Relaxed structures: P63/mmc MoS2(0001) on Fm-3m Na2Se(111)

9 cells of MoS2(0001) on 4 of Na2Se(111), with [2-1-10] along [10-1]; the film is strained by +0.0% and +0.0% in the plane and +0.5% along its normal. The learned potential PET-MAD placed the film on the substrate, for up to three pairs of terminations. DFT then relaxed up to 6 Å on each side of the interface, with the rest of the substrate held and the rest of the film rigid, and the same atoms of each slab alone.

The interface (36 Mo, 40 Na, 72 S and 20 Se atoms), relaxed in r2SCAN+rVV10:
168
Lattice="9.5255 0 0 -4.7628 8.2494 0 0 0 56" pbc="T T F"
Na 2.386 1.377 7.076
Na 7.148 1.377 7.076
Na 0.004 5.501 7.076
Na 4.767 5.501 7.076
Se 0.006 2.751 7.948
Se 4.769 2.751 7.948
Se -2.375 6.876 7.948
Se 2.388 6.876 7.948
Na 0.01 0.006 8.97
Na 4.773 0.006 8.97
Na -2.372 4.131 8.97
Na 2.391 4.131 8.97
Na -0.005 2.747 10.896
Na 4.758 2.747 10.896
Na -2.387 6.872 10.896
Na 2.376 6.872 10.896
Se 0 0 11.871
Se 4.763 0 11.871
Se -2.381 4.125 11.871
Se 2.381 4.125 11.871
Na 2.381 1.375 12.843
Na 7.144 1.375 12.843
Na 0 5.5 12.843
Na 4.763 5.5 12.843
Na 0 0 14.788
Na 4.763 0 14.788
Na -2.381 4.125 14.788
Na 2.381 4.125 14.788
Se 2.381 1.375 15.76
Se 7.144 1.375 15.76
Se 0 5.5 15.76
Se 4.763 5.5 15.76
Na 0 2.75 16.732
Na 4.763 2.75 16.732
Na -2.381 6.875 16.732
Na 2.381 6.875 16.732
Na 2.381 1.375 18.676
Na 7.144 1.375 18.676
Na 0 5.5 18.676
Na 4.763 5.5 18.676
Se 0 2.75 19.649
Se 4.763 2.75 19.649
Se -2.381 6.875 19.649
Se 2.381 6.875 19.649
Na 2.38 4.125 20.641
Na 7.143 4.124 20.638
Na -0.001 8.248 20.641
Na 4.761 8.248 20.641
Na -0.021 2.754 22.584
Na 4.772 2.754 22.583
Na -2.387 6.852 22.583
Na 2.375 6.869 22.578
Se 2.374 4.127 23.583
Se 7.138 4.12 23.599
Se 0 8.24 23.582
Se 4.75 8.24 23.582
Na 2.375 1.369 24.398
Na 7.136 1.355 24.541
Na 0.006 5.501 24.546
Na 4.742 5.5 24.543
S 2.337 1.328 27.265
S 5.515 1.337 27.258
S 8.683 1.336 27.259
S 0.74 4.076 27.258
S 3.933 4.077 27.258
S 7.099 4.077 27.272
S -0.844 6.821 27.258
S 2.337 6.828 27.25
S 5.517 6.821 27.259
Mo 0.744 0.409 28.809
Mo 3.929 0.409 28.809
Mo 7.099 0.411 28.816
Mo -0.843 3.164 28.828
Mo 2.337 3.167 28.809
Mo 5.516 3.164 28.829
Mo -2.426 5.906 28.828
Mo 0.75 5.911 28.815
Mo 3.923 5.911 28.815
S 2.336 1.328 30.36
S 5.511 1.323 30.373
S 8.688 1.323 30.373
S 0.754 4.08 30.372
S 3.919 4.08 30.373
S 7.099 4.078 30.39
S -0.835 6.831 30.372
S 2.336 6.828 30.37
S 5.508 6.831 30.372
S 0.749 0.41 33.484
S 3.924 0.41 33.484
S 7.099 0.41 33.484
S -0.838 3.16 33.484
S 2.337 3.16 33.484
S 5.512 3.16 33.484
S -2.426 5.91 33.484
S 0.749 5.91 33.484
S 3.924 5.91 33.484
Mo 2.337 1.327 35.04
Mo 5.512 1.327 35.04
Mo 8.687 1.327 35.04
Mo 0.749 4.077 35.04
Mo 3.924 4.077 35.04
Mo 7.099 4.077 35.04
Mo -0.838 6.826 35.04
Mo 2.337 6.826 35.04
Mo 5.512 6.826 35.04
S 0.749 0.41 36.597
S 3.924 0.41 36.597
S 7.099 0.41 36.597
S -0.838 3.16 36.597
S 2.337 3.16 36.597
S 5.512 3.16 36.597
S -2.426 5.91 36.597
S 0.749 5.91 36.597
S 3.924 5.91 36.597
S 2.337 1.326 39.715
S 5.512 1.326 39.715
S 8.687 1.326 39.715
S 0.749 4.076 39.715
S 3.924 4.076 39.715
S 7.099 4.076 39.715
S -0.838 6.826 39.715
S 2.337 6.826 39.715
S 5.512 6.826 39.715
Mo 0.749 0.41 41.272
Mo 3.924 0.41 41.272
Mo 7.099 0.41 41.272
Mo -0.839 3.159 41.272
Mo 2.337 3.159 41.272
Mo 5.512 3.159 41.272
Mo -2.426 5.909 41.272
Mo 0.749 5.909 41.272
Mo 3.924 5.909 41.272
S 2.337 1.326 42.828
S 5.512 1.326 42.828
S 8.687 1.326 42.828
S 0.749 4.076 42.828
S 3.924 4.076 42.828
S 7.099 4.076 42.828
S -0.838 6.826 42.828
S 2.337 6.826 42.828
S 5.512 6.826 42.828
S 0.747 0.411 45.877
S 3.922 0.411 45.877
S 7.097 0.411 45.877
S -0.841 3.161 45.877
S 2.334 3.161 45.877
S 5.51 3.161 45.877
S -2.428 5.911 45.877
S 0.747 5.911 45.877
S 3.922 5.911 45.877
Mo 2.334 1.327 47.432
Mo 5.509 1.327 47.432
Mo 8.685 1.327 47.432
Mo 0.747 4.076 47.432
Mo 3.922 4.076 47.432
Mo 7.097 4.076 47.432
Mo -0.841 6.826 47.432
Mo 2.334 6.826 47.432
Mo 5.509 6.826 47.432
S 0.748 0.411 48.988
S 3.923 0.411 48.988
S 7.098 0.411 48.988
S -0.84 3.161 48.988
S 2.335 3.161 48.988
S 5.51 3.161 48.988
S -2.428 5.911 48.988
S 0.748 5.911 48.988
S 3.923 5.911 48.988

The strained slab of P63/mmc MoS2(0001) alone (36 Mo and 72 S atoms), relaxed in r2SCAN+rVV10:
108
Lattice="9.5255 0 0 -4.7628 8.2494 0 0 0 35.84" pbc="T T F"
S 2.33 1.324 7.089
S 5.505 1.324 7.088
S 8.681 1.324 7.088
S 0.743 4.073 7.088
S 3.918 4.074 7.088
S 7.093 4.074 7.088
S -0.845 6.824 7.088
S 2.33 6.823 7.088
S 5.505 6.824 7.088
Mo 0.742 0.407 8.643
Mo 3.917 0.407 8.643
Mo 7.093 0.407 8.644
Mo -0.845 3.156 8.643
Mo 2.33 3.157 8.644
Mo 5.505 3.156 8.643
Mo -2.433 5.906 8.643
Mo 0.742 5.906 8.643
Mo 3.917 5.906 8.643
S 2.33 1.325 10.198
S 5.505 1.325 10.199
S 8.681 1.325 10.199
S 0.743 4.074 10.199
S 3.919 4.075 10.199
S 7.093 4.075 10.199
S -0.845 6.824 10.198
S 2.33 6.824 10.199
S 5.505 6.825 10.199
S 0.742 0.405 13.248
S 3.917 0.405 13.248
S 7.092 0.405 13.248
S -0.846 3.155 13.248
S 2.329 3.155 13.248
S 5.504 3.155 13.248
S -2.434 5.905 13.248
S 0.742 5.905 13.248
S 3.917 5.905 13.248
Mo 2.329 1.322 14.805
Mo 5.504 1.322 14.805
Mo 8.68 1.322 14.805
Mo 0.742 4.072 14.805
Mo 3.917 4.072 14.805
Mo 7.092 4.072 14.805
Mo -0.846 6.822 14.805
Mo 2.329 6.822 14.805
Mo 5.504 6.822 14.805
S 0.742 0.406 16.361
S 3.917 0.406 16.361
S 7.092 0.406 16.361
S -0.846 3.155 16.361
S 2.329 3.155 16.361
S 5.504 3.155 16.361
S -2.434 5.905 16.361
S 0.742 5.905 16.361
S 3.917 5.905 16.361
S 2.329 1.321 19.48
S 5.504 1.321 19.48
S 8.68 1.321 19.48
S 0.741 4.071 19.48
S 3.917 4.071 19.48
S 7.092 4.071 19.48
S -0.846 6.821 19.48
S 2.329 6.821 19.48
S 5.504 6.821 19.48
Mo 0.742 0.405 21.036
Mo 3.917 0.405 21.036
Mo 7.092 0.405 21.036
Mo -0.846 3.155 21.036
Mo 2.329 3.155 21.036
Mo 5.504 3.155 21.036
Mo -2.434 5.904 21.036
Mo 0.742 5.904 21.036
Mo 3.917 5.904 21.036
S 2.329 1.321 22.592
S 5.504 1.321 22.592
S 8.68 1.321 22.592
S 0.742 4.071 22.592
S 3.917 4.071 22.592
S 7.092 4.071 22.592
S -0.846 6.821 22.592
S 2.329 6.821 22.592
S 5.504 6.821 22.592
S 0.739 0.407 25.641
S 3.914 0.407 25.641
S 7.09 0.407 25.641
S -0.848 3.156 25.641
S 2.327 3.156 25.641
S 5.502 3.156 25.641
S -2.436 5.906 25.641
S 0.739 5.906 25.641
S 3.914 5.906 25.641
Mo 2.327 1.322 27.197
Mo 5.502 1.322 27.197
Mo 8.677 1.322 27.197
Mo 0.739 4.072 27.197
Mo 3.914 4.072 27.197
Mo 7.089 4.072 27.197
Mo -0.849 6.821 27.197
Mo 2.327 6.821 27.197
Mo 5.502 6.821 27.197
S 0.74 0.406 28.752
S 3.915 0.406 28.752
S 7.09 0.406 28.752
S -0.848 3.156 28.752
S 2.328 3.156 28.752
S 5.503 3.156 28.752
S -2.435 5.906 28.752
S 0.74 5.906 28.752
S 3.915 5.906 28.752
